Relaxed point defects in NiAs (P63/mmc)

Each is one defect in a periodic cell, named by the atoms that it adds and removes. Nearby atoms may have rearranged, and its site needn't be the most stable one. Unless it was free, the lattice is the bulk crystal's, which may come from another functional.

One interstitial C atom (As6CNi6), relaxed in r2SCAN with the lattice free:
13
Lattice="5.1861 3.019 -0.2425 -10.3723 -0.0004 0.486 23.9704 0 4.5732" pbc="T T T"
Ni 5.002 2.988 -0.133
Ni -1.776 2.633 0.126
As 3.399 1.787 1.105
As 6.856 1.766 1.107
C 1.67 2.704 1.35
As -0.06 1.787 1.595
Ni 15.488 2.633 2.088
Ni 8.71 2.987 2.348
Ni 6.441 0.21 2.948
As 12.086 0.979 3.372
As 18.841 1.063 3.394
As 15.224 0.979 3.901
Ni 20.869 0.21 4.326
